Relaxed surfaces of Mg3P2 (Ia-3)

Miller indices refer to the conventional cell with roughly a = 12.0 Å. A slab's termination, or an adsorbate's site, needn't be the most stable one. Unless it was free, the lattice is the bulk crystal's, which may come from another functional.

A (111) slab (72 Mg and 48 P atoms), relaxed in r2SCAN:
120
Lattice="16.9867 0 0 8.4934 14.7109 0 0 0 23.5063" pbc="T T F"
Mg 17.037 2.383 7.442
Mg 10.532 13.475 7.442
Mg 23.391 13.563 7.442
Mg 4.332 2.27 7.749
Mg 12.855 2.617 7.749
Mg 8.293 9.824 7.749
Mg 8.251 2.478 7.889
Mg 10.715 5.907 7.889
Mg 14.703 5.953 7.925
Mg 6.514 6.326 7.889
Mg 21.466 9.756 7.925
Mg 14.791 13.712 7.925
P 10.567 3.445 8.097
P 6.193 3.837 8.097
P 8.72 7.429 8.097
P 0 0 8.18
P 12.96 0.146 8.156
P 2.14 3.414 8.156
P 10.38 11.151 8.156
P 8.482 0.019 8.263
P 12.729 7.336 8.263
P 4.269 7.356 8.263
P 15.066 3.542 8.402
P 16.748 7.227 8.396
P 19.34 10.891 8.396
P 14.872 11.304 8.396
P 23.373 11.277 8.402
P 12.521 14.603 8.402
Mg 18.911 8.387 8.806
Mg 14.795 8.851 8.806
Mg 17.254 12.184 8.806
Mg 10.7 0.928 9.039
Mg 3.947 4.98 9.039
Mg 10.833 8.802 9.039
Mg 17.347 4.904 9.206
Mg 12.56 11.947 9.206
Mg 21.053 12.571 9.206
Mg 14.913 1.091 9.525
Mg 1.982 1.251 9.525
Mg 8.586 12.369 9.525
Mg 6.463 3.707 10.644
Mg 10.545 3.743 10.644
Mg 8.472 7.261 10.644
Mg 8.204 0.067 10.819
Mg 12.827 7.072 10.819
Mg 4.449 7.572 10.819
Mg 14.769 3.895 11.042
Mg 16.706 7.385 10.972
Mg 19.225 10.775 10.972
Mg 23.216 10.843 11.042
Mg 15.029 11.262 10.972
Mg 12.975 14.684 11.042
P 19.056 8.313 11.533
P 14.658 8.763 11.533
P 17.247 12.346 11.533
P 10.418 1.31 11.598
P 4.419 5.034 11.598
P 10.643 8.367 11.598
P 8.493 4.904 11.753
P 16.987 4.904 11.753
P 12.74 12.259 11.753
P 21.233 12.259 11.753
P 6.344 1.44 11.908
P 12.567 4.774 11.908
P 6.569 8.497 11.908
P 2.329 1.044 11.973
P 14.918 1.494 11.973
P 8.234 12.172 11.973
Mg 17.268 2.422 12.534
Mg 19.205 5.913 12.465
Mg 12.505 9.834 12.465
Mg 10.451 13.257 12.534
Mg 19.251 13.675 12.465
Mg 23.242 13.743 12.534
Mg 12.537 2.235 12.687
Mg 4.16 2.736 12.687
Mg 8.782 9.74 12.687
Mg 8.514 2.547 12.863
Mg 6.442 6.064 12.863
Mg 10.524 6.1 12.863
Mg 15.005 8.556 13.981
Mg 19.061 8.716 13.981
Mg 16.894 12.149 13.981
Mg 16.627 4.904 14.301
Mg 21.413 11.947 14.301
Mg 12.92 12.571 14.301
Mg 6.154 1.005 14.467
Mg 13.039 4.827 14.467
Mg 6.287 8.879 14.467
Mg 2.192 0.957 14.7
Mg 15.062 1.42 14.7
Mg 8.226 12.334 14.7
P 17.225 2.58 15.11
P 18.907 6.265 15.104
P 12.959 9.915 15.104
P 10.608 13.214 15.11
P 19.094 13.241 15.104
P 23.126 13.628 15.11
P 4.258 2.471 15.244
P 12.718 2.452 15.244
P 8.505 9.788 15.244
P 16.987 9.807 15.327
P 8.267 2.378 15.409
P 10.793 5.97 15.409
P 6.42 6.362 15.409
P 14.847 6.393 15.35
P 21.013 9.661 15.35
P 15.1 13.368 15.35
Mg 12.507 0.051 15.581
Mg 10.473 3.481 15.618
Mg 2.284 3.854 15.581
Mg 6.271 3.9 15.618
Mg 8.736 7.33 15.618
Mg 10.689 10.806 15.581
Mg 21.119 7.191 15.757
Mg 12.655 7.537 15.757
Mg 17.187 14.694 15.757
Mg 16.936 7.424 16.064
Mg 14.948 11.043 16.064
Mg 19.076 10.955 16.064

A (110) slab (48 Mg and 32 P atoms), relaxed in r2SCAN with the first 40 atoms held:
80
Lattice="10.4022 0 0 -3.4674 9.8073 0 0 0 29.661" pbc="T T F"
P 1.899 6.013 11.407
Mg 5.964 0.987 11.472
Mg 4.525 5.922 11.524
Mg 5.964 8.819 11.47
P 5.036 3.444 11.609
P -1.899 8.348 11.609
Mg 2.41 3.5 11.746
Mg 7.543 3.789 11.694
Mg -0.608 6.111 11.748
P 8.503 1.343 11.811
Mg 2.41 7.326 13.51
P 5.036 7.472 13.53
Mg -0.831 9.71 13.457
P 5.201 0 13.732
Mg -0.608 2.581 13.679
P -1.734 4.904 13.732
Mg 7.543 7.226 13.786
P 1.899 2.335 13.934
Mg 7.766 0.097 14.008
Mg 4.525 2.482 13.954
Mg 7.543 3.696 15.717
Mg 4.525 6.307 15.719
P -1.569 8.465 15.653
Mg -0.608 6.019 15.77
P 8.834 1.459 15.856
Mg 2.41 3.885 15.941
P 1.899 6.363 15.856
Mg 0.97 0.988 15.994
Mg 0.97 8.82 15.992
P 5.036 3.794 16.058
Mg 4.438 9.806 17.703
P 8.503 5.02 17.777
Mg -2.636 7.545 17.757
Mg 4.299 2.165 17.925
P 1.734 2.452 17.979
Mg -0.831 2.739 18.032
P 5.201 7.355 17.979
Mg 2.636 7.166 18.201
P 1.899 9.691 18.181
Mg 5.964 4.905 18.254
P 5.359 3.486 7.094
P 8.86 1.56 7.343
P 1.939 6.331 7.289
Mg 0.97 1.389 7.375
Mg 6.372 1.257 7.513
Mg 0.438 8.212 7.49
P -1.971 8.746 7.515
Mg 4.263 5.608 7.626
Mg 7.696 3.863 7.724
Mg 5.94 9.005 7.821
Mg 0.995 4.949 9.119
Mg 4.317 2.652 9.233
P 5.003 0.06 9.253
Mg 7.8 7.091 9.41
P 5.232 7.279 9.441
Mg 2.651 7.569 9.443
P 1.743 2.493 9.48
Mg 2.437 0.029 9.741
Mg 9.581 2.296 9.732
P -1.542 4.818 9.691
P 8.839 1.099 19.888
Mg -0.938 5.939 19.945
Mg 1.048 1.04 20.022
Mg 2.477 3.909 19.99
P -1.855 8.387 20.084
P 5.018 3.414 20.158
Mg 6.331 1.154 20.319
Mg 5.895 8.374 20.264
Mg 0.654 8.752 20.285
P 1.653 6.295 20.4
Mg 6.132 5.003 21.716
Mg 9.376 2.589 21.782
Mg 3.87 1.941 22.037
Mg 3.106 7.775 22.01
P 1.493 2.573 22.068
P -1.741 4.94 22.225
Mg 0.744 4.925 22.285
Mg -2.522 7.348 22.301
P 1.783 9.806 22.287
P 5.442 7.246 22.474
